Relaxed point defects in Be2Ge2As3P (C2)

Each is one defect in a periodic cell, named by the atoms that it adds and removes. Nearby atoms may have rearranged, and its site needn't be the most stable one. Unless it was free, the lattice is the bulk crystal's, which may come from another functional.

Mn in place of one Ge atom (As18Be12Ge11MnP6, charge +3, atomic moments summing to 2.4 μB), loosely relaxed in r2SCAN:
48
Lattice="-3.6185 8.026 -4.7777 3.6185 8.026 4.7777 4.7479 0 -9.5715" pbc="T T T"
As 2.255 11.96 -10.672
As 2.282 6.609 -10.612
Be 0.558 8.027 -10.21
As 4.738 9.449 -9.559
As 4.739 14.813 -9.579
Be 2.971 5.357 -8.881
Be 2.963 10.734 -8.912
As 1.248 9.296 -8.515
Mn 5.268 2.538 -7.76
Ge 5.33 7.958 -7.751
Ge 5.334 13.324 -7.773
P 3.559 6.514 -7.178
P 3.584 11.866 -7.191
P 3.517 1.151 -7.148
Ge 1.745 2.6 -6.579
Ge 1.814 7.961 -6.593
Ge 1.813 13.313 -6.608
As -0.112 6.663 -5.806
As 5.891 9.313 -5.838
As -0.076 11.997 -5.839
Be 4.133 5.359 -5.466
Be -1.851 8.061 -5.458
Be 4.177 10.742 -5.455
As 2.352 4.108 -4.776
As 2.402 9.446 -4.784
As 2.371 14.817 -4.794
Be 6.59 8.058 -4.152
Be 0.589 5.384 -4.123
Be 0.628 10.726 -4.141
As 4.871 6.618 -3.754
As -1.155 9.343 -3.712
As 4.85 11.999 -3.726
Ge 2.964 2.61 -2.975
Ge 2.957 7.937 -2.982
Ge 2.952 13.34 -2.96
P 1.19 1.168 -2.4
P 1.172 6.5 -2.399
P 1.183 11.873 -2.405
Ge -0.574 2.62 -1.823
Ge -0.585 7.96 -1.801
Ge -0.586 13.306 -1.825
As 3.471 9.279 -1.051
Be 1.81 5.384 -0.668
Be 1.767 10.734 -0.675
As 0.026 4.087 0.022
Be 4.191 8.05 0.656
As 2.484 6.637 1.041
As 2.467 11.985 1.025

Mn in place of one Ge atom (As18Be12Ge11MnP6, charge +1, atomic moments summing to 2.3 μB), loosely relaxed in r2SCAN:
48
Lattice="-3.6185 8.026 -4.7777 3.6185 8.026 4.7777 4.7479 0 -9.5715" pbc="T T T"
As 2.288 6.622 -10.616
Be 0.553 8.008 -10.206
As 4.745 9.475 -9.573
As 4.794 4.079 -9.501
Be 2.978 5.354 -8.876
Be 2.953 10.696 -8.935
As 1.226 9.316 -8.516
Mn 5.282 2.502 -7.764
Ge 5.338 7.969 -7.759
Ge 5.329 13.3 -7.766
P 3.566 6.542 -7.176
P 3.555 11.873 -7.2
P 3.529 1.157 -7.15
Ge 1.771 2.605 -6.59
Ge 1.79 7.968 -6.593
Ge 1.8 13.306 -6.606
As 5.863 3.932 -5.94
As -0.087 6.656 -5.822
As 5.891 9.332 -5.833
As -0.099 12 -5.838
Be 4.129 5.353 -5.461
Be -1.843 8.041 -5.46
Be 4.155 10.721 -5.455
As 2.362 4.12 -4.784
As 2.382 9.465 -4.781
As 2.358 14.813 -4.787
Be 0.578 5.362 -4.117
Be 6.59 8.034 -4.147
Be 0.612 10.728 -4.135
As 4.856 6.631 -3.75
As -1.151 9.343 -3.729
As 4.854 12.003 -3.735
Ge 2.955 2.606 -2.977
Ge 2.955 7.949 -2.98
Ge 2.956 13.322 -2.967
P 1.184 1.176 -2.399
P 1.184 6.515 -2.397
P 1.189 11.873 -2.395
Ge -0.574 2.612 -1.793
Ge -0.579 7.963 -1.809
Ge -0.583 13.302 -1.831
As 3.496 9.309 -1.057
Be 1.807 5.381 -0.66
Be 1.779 10.715 -0.656
As -0.003 14.812 -0.004
Be 4.218 8.048 0.643
As 2.479 6.656 1.043
As 2.478 12.002 1.054

Mn in place of one Ge atom (As18Be12Ge11MnP6, charge -1, atomic moments summing to 3.7 μB), loosely relaxed in r2SCAN:
48
Lattice="-3.6185 8.026 -4.7777 3.6185 8.026 4.7777 4.7479 0 -9.5715" pbc="T T T"
As 2.275 6.649 -10.616
As 2.272 11.98 -10.617
Be 0.516 7.999 -10.206
As 4.734 9.473 -9.574
Be 3 5.367 -8.924
Be 2.964 10.745 -8.898
As 1.27 3.963 -8.504
As 1.236 9.326 -8.521
Mn 5.263 2.571 -7.768
Ge 5.341 7.967 -7.759
Ge 5.336 13.315 -7.765
P 3.541 1.077 -7.157
P 3.574 6.528 -7.174
P 3.572 11.885 -7.156
Ge 1.829 2.555 -6.598
Ge 1.795 7.959 -6.602
Ge 1.787 13.304 -6.6
As -0.091 6.637 -5.845
As 5.907 9.334 -5.835
As -0.117 12.01 -5.834
Be 4.162 5.341 -5.44
Be -1.817 8.032 -5.446
Be 4.171 10.715 -5.433
As 2.375 4.105 -4.795
As 2.37 9.483 -4.79
As 2.361 14.794 -4.764
Be 0.592 5.348 -4.134
Be 6.569 8.008 -4.122
Be 0.561 10.712 -4.124
As -1.162 9.308 -3.75
As 4.825 6.63 -3.749
Ge 2.955 2.602 -2.973
Ge 2.954 7.967 -2.98
Ge 2.962 13.271 -2.971
P 1.181 1.179 -2.395
P 1.193 6.536 -2.416
P 1.164 11.873 -2.392
Ge -0.57 2.654 -1.804
Ge -0.59 7.968 -1.842
Ge -0.622 13.3 -1.784
As 3.507 9.327 -1.055
Be 1.774 5.406 -0.691
Be 1.765 10.7 -0.67
As 0.056 4.128 -0.017
As 0.008 14.831 -0.007
Be 4.209 8.036 0.653
As 2.466 11.998 1.023
As 2.478 6.649 1.051

Mn in place of one Ge atom (As18Be12Ge11MnP6, charge -3, atomic moments summing to 3.9 μB), loosely relaxed in r2SCAN:
48
Lattice="-3.6185 8.026 -4.7777 3.6185 8.026 4.7777 4.7479 0 -9.5715" pbc="T T T"
As 2.261 6.68 -10.625
As 2.28 11.999 -10.602
Be 0.493 8.02 -10.238
As 4.71 9.499 -9.582
Be 2.999 5.38 -8.957
Be 2.956 10.752 -8.897
As 1.261 3.974 -8.519
As 1.23 9.335 -8.543
Ge 5.336 7.973 -7.772
Ge 5.336 13.324 -7.775
Mn 5.274 2.535 -7.746
P 3.468 1.104 -7.169
P 3.571 6.522 -7.19
P 3.579 11.866 -7.153
Ge 1.767 2.543 -6.592
Ge 1.802 7.96 -6.61
Ge 1.799 13.296 -6.595
As -0.088 6.647 -5.831
As 5.913 9.324 -5.828
As -0.09 11.99 -5.816
Be 4.161 5.33 -5.454
Be -1.787 8.052 -5.42
Be 4.196 10.702 -5.436
As 2.369 4.113 -4.808
As 2.419 9.483 -4.799
As 2.358 14.816 -4.759
Be 0.602 5.341 -4.137
Be 6.55 8 -4.117
Be 0.623 10.672 -4.136
As 4.821 6.619 -3.761
As -1.094 9.326 -3.743
Ge 2.952 2.601 -2.98
Ge 2.954 7.944 -2.976
Ge 2.96 13.275 -2.969
P 1.185 1.172 -2.387
P 1.209 6.491 -2.401
P 1.165 11.865 -2.4
Ge -0.564 7.963 -1.857
Ge -0.569 2.659 -1.796
Ge -0.61 13.31 -1.761
As 3.451 9.324 -1.022
Be 1.78 5.353 -0.668
Be 1.731 10.704 -0.67
As 0.022 4.151 0.002
As 0.023 14.886 0.007
Be 4.191 8.034 0.668
As 2.474 6.64 1.05
As 2.47 11.998 0.999

Mn in place of one Ge atom (As18Be12Ge11MnP6, charge -2, atomic moments summing to 4.4 μB), loosely relaxed in r2SCAN:
48
Lattice="-3.6185 8.026 -4.7777 3.6185 8.026 4.7777 4.7479 0 -9.5715" pbc="T T T"
As 2.264 6.684 -10.631
As 2.275 12.003 -10.604
Be 0.493 8.019 -10.229
As 4.717 9.465 -9.576
Be 2.993 5.374 -8.957
Be 2.961 10.749 -8.901
As 1.257 3.969 -8.504
As 1.23 9.333 -8.527
Mn 5.273 2.548 -7.757
Ge 5.339 7.961 -7.767
Ge 5.331 13.33 -7.764
P 3.475 1.108 -7.159
P 3.568 6.524 -7.186
P 3.584 11.881 -7.156
Ge 1.777 2.543 -6.595
Ge 1.804 7.96 -6.607
Ge 1.794 13.299 -6.602
As -0.086 6.64 -5.849
As 5.923 9.329 -5.846
As -0.089 11.993 -5.823
Be 4.157 5.33 -5.445
Be -1.791 8.046 -5.429
Be 4.201 10.705 -5.438
As 2.363 4.099 -4.803
As 2.421 9.48 -4.801
As 2.357 14.801 -4.764
Be 0.594 5.341 -4.133
Be 6.553 8.002 -4.114
Be 0.62 10.667 -4.133
As 4.813 6.626 -3.749
As -1.103 9.325 -3.745
Ge 2.957 2.605 -2.974
Ge 2.95 7.958 -2.974
Ge 2.959 13.273 -2.973
P 1.184 1.188 -2.388
P 1.203 6.513 -2.398
P 1.171 11.871 -2.396
Ge -0.572 7.966 -1.865
Ge -0.564 2.665 -1.793
Ge -0.613 13.296 -1.767
As 3.466 9.329 -1.041
Be 1.783 5.364 -0.675
Be 1.737 10.699 -0.663
As 0.022 4.157 -0.014
As 0.02 14.855 -0.002
Be 4.195 8.035 0.661
As 2.455 12 1.026
As 2.479 6.639 1.061

Mn in place of one Ge atom (As18Be12Ge11MnP6, atomic moments summing to 3 μB), loosely relaxed in r2SCAN:
48
Lattice="-3.6185 8.026 -4.7777 3.6185 8.026 4.7777 4.7479 0 -9.5715" pbc="T T T"
As 2.274 6.647 -10.622
As 2.269 11.907 -10.636
Be 0.525 8.001 -10.189
As 4.748 9.468 -9.562
Be 2.992 5.368 -8.923
Be 2.967 10.703 -8.889
As 1.259 3.977 -8.505
As 1.234 9.309 -8.504
Mn 5.253 2.562 -7.802
Ge 5.33 13.308 -7.766
Ge 5.339 7.963 -7.75
P 3.575 6.522 -7.176
P 3.568 11.873 -7.169
P 3.551 1.142 -7.103
Ge 1.792 2.589 -6.587
Ge 1.797 7.952 -6.588
Ge 1.798 13.302 -6.599
As -0.093 6.656 -5.822
As 5.908 9.344 -5.834
Be 4.152 5.326 -5.458
Be -1.848 8.05 -5.452
Be 4.167 10.719 -5.432
As 2.365 4.113 -4.779
As 2.382 9.474 -4.791
As 2.358 14.798 -4.769
Be 0.579 5.359 -4.122
Be 6.608 8.055 -4.125
Be 0.592 10.719 -4.142
As 4.866 6.637 -3.751
As -1.162 9.349 -3.718
Ge 2.956 2.599 -2.969
Ge 2.959 7.961 -2.989
Ge 2.961 13.299 -2.96
P 1.176 1.176 -2.404
P 1.191 6.542 -2.418
P 1.183 11.866 -2.405
Ge -0.573 2.643 -1.828
Ge -0.587 7.973 -1.822
Ge -0.607 13.274 -1.823
As 3.502 3.986 -1.062
As 3.5 9.312 -1.056
Be 1.772 5.402 -0.697
Be 1.768 10.703 -0.67
As 0.044 4.11 -0.025
As -0.009 14.81 -0.011
Be 4.208 8.027 0.65
As 2.467 6.643 1.045
As 2.463 12.002 1.018
